Relaxed crystal structures

LiTi4MnBi2 (I4/mcm), relaxed in r2SCAN:
{"group": "I4/mcm", "cell": {"a": 10.78, "c": 5.055}, "sites": [["Li", "4b", 0, 0.5, 0.25], ["Ti", "16k", 0.0761, 0.1931, 0], ["Mn", "4a", 0, 0, 0.25], ["Bi", "8h", 0.1561, 0.6561, 0]]}

Ti5Ga3 (I4/mcm), relaxed in r2SCAN:
{"group": "I4/mcm", "cell": {"a": 10.217, "c": 4.963}, "sites": [["Ti", "4b", 0, 0.5, 0.25], ["Ti", "16k", 0.0783, 0.2228, 0], ["Ga", "4a", 0, 0, 0.25], ["Ga", "8h", 0.1635, 0.6635, 0]]}

Ti4MnGa3 (I4/mcm), relaxed in r2SCAN:
{"group": "I4/mcm", "cell": {"a": 10.021, "c": 5.069}, "sites": [["Mn", "4b", 0, 0.5, 0.25], ["Ti", "16k", 0.08, 0.224, 0], ["Ga", "4a", 0, 0, 0.25], ["Ga", "8h", 0.1595, 0.6595, 0]]}

Ti4MnSi3 (I4/mcm), relaxed in r2SCAN:
{"group": "I4/mcm", "cell": {"a": 9.729, "c": 4.906}, "sites": [["Mn", "4b", 0, 0.5, 0.25], ["Ti", "16k", 0.0818, 0.2204, 0], ["Si", "4a", 0, 0, 0.25], ["Si", "8h", 0.1535, 0.6535, 0]]}

HfTi4MnSb2 (I4/mcm), relaxed in r2SCAN:
{"group": "I4/mcm", "cell": {"a": 10.535, "c": 5.317}, "sites": [["Hf", "4b", 0, 0.5, 0.25], ["Ti", "16k", 0.0669, 0.2051, 0], ["Mn", "4a", 0, 0, 0.25], ["Sb", "8h", 0.1702, 0.6702, 0]]}

Ti4MnBeSi2 (I4/mcm), relaxed in r2SCAN:
{"group": "I4/mcm", "cell": {"a": 9.649, "c": 4.866}, "sites": [["Mn", "4b", 0, 0.5, 0.25], ["Ti", "16k", 0.0823, 0.2174, 0], ["Be", "4a", 0, 0, 0.25], ["Si", "8h", 0.1525, 0.6525, 0]]}
